Relaxed surfaces of ZrPt3 (Pm-3m)

Miller indices refer to the conventional cell with roughly a = 4.0 Å. A slab's termination, or an adsorbate's site, needn't be the most stable one. Unless it was free, the lattice is the bulk crystal's, which may come from another functional.

A (111) slab (12 Pt and 4 Zr atoms), relaxed in RPBE:
16
Lattice="5.7549 0 0 2.8774 4.9839 0 0 0 22.0483" pbc="T T F"
Pt 4.343 2.507 7.505
Pt 7.167 2.507 7.505
Pt 5.755 4.953 7.505
Zr 0 0 7.591
Zr 5.755 3.323 9.71
Pt 1.439 0.831 9.863
Pt 4.316 0.831 9.863
Pt 2.877 3.322 9.863
Pt 5.755 1.662 12.186
Pt 4.317 4.153 12.186
Pt 7.193 4.153 12.186
Zr 2.877 1.661 12.338
Zr 0 0 14.457
Pt 2.877 0.03 14.543
Pt 1.465 2.477 14.543
Pt 4.29 2.477 14.543

A (111) slab with CO added as an adsorbate (1 C, 1 O, 12 Pt and 4 Zr atoms), relaxed in RPBE with the first 8 atoms held:
18
Lattice="5.7549 0 0 2.8774 4.9839 0 0 0 22.0483" pbc="T T F"
Zr 0 0 6.341
Pt 4.343 2.507 6.255
Pt 7.167 2.507 6.255
Pt 5.755 4.953 6.255
Zr 5.755 3.323 8.46
Pt 1.439 0.831 8.613
Pt 4.316 0.831 8.613
Pt 2.877 3.322 8.613
Pt 7.191 4.152 10.929
Zr 2.851 1.646 11.024
Pt 5.717 1.657 10.98
Pt 4.294 4.122 10.98
Zr 0.04 0.023 13.19
Pt 2.949 0.068 13.259
Pt 1.533 2.52 13.259
Pt 4.46 2.576 13.458
C 4.37 2.522 15.33
O 4.277 2.469 16.484

A (111) slab with CO added as an adsorbate (1 C, 1 O, 12 Pt and 4 Zr atoms), relaxed in RPBE with the first 8 atoms held:
18
Lattice="5.7549 0 0 2.8774 4.9839 0 0 0 22.0483" pbc="T T F"
Zr 0 0 6.341
Pt 4.343 2.507 6.255
Pt 7.167 2.507 6.255
Pt 5.755 4.953 6.255
Zr 5.755 3.323 8.46
Pt 1.439 0.831 8.613
Pt 4.316 0.831 8.613
Pt 2.877 3.322 8.613
Pt 4.303 4.126 10.945
Pt 7.207 4.126 10.945
Zr 2.877 1.616 11.026
Pt 5.755 1.644 10.985
Zr 5.755 0.02 13.205
Pt 5.755 4.946 13.262
Pt 1.445 2.469 13.377
Pt 4.31 2.469 13.377
C 2.877 2.505 14.853
O 2.877 2.522 16.039

A (111) slab with CO added as an adsorbate (1 C, 1 O, 12 Pt and 4 Zr atoms), relaxed in RPBE with the first 8 atoms held:
18
Lattice="5.7549 0 0 2.8774 4.9839 0 0 0 22.0483" pbc="T T F"
Zr 0 0 6.341
Pt 4.343 2.507 6.255
Pt 7.167 2.507 6.255
Pt 5.755 4.953 6.255
Zr 5.755 3.323 8.46
Pt 1.439 0.831 8.613
Pt 4.316 0.831 8.613
Pt 2.877 3.322 8.613
Zr 2.878 1.664 11.028
Pt 5.756 1.66 10.964
Pt 4.315 4.157 10.964
Pt 7.198 4.158 10.964
Zr 0.003 0.002 13.182
Pt 2.88 0.011 13.373
Pt 1.45 2.489 13.369
Pt 4.311 2.489 13.374
C 2.892 1.657 14.756
O 2.884 1.66 15.95
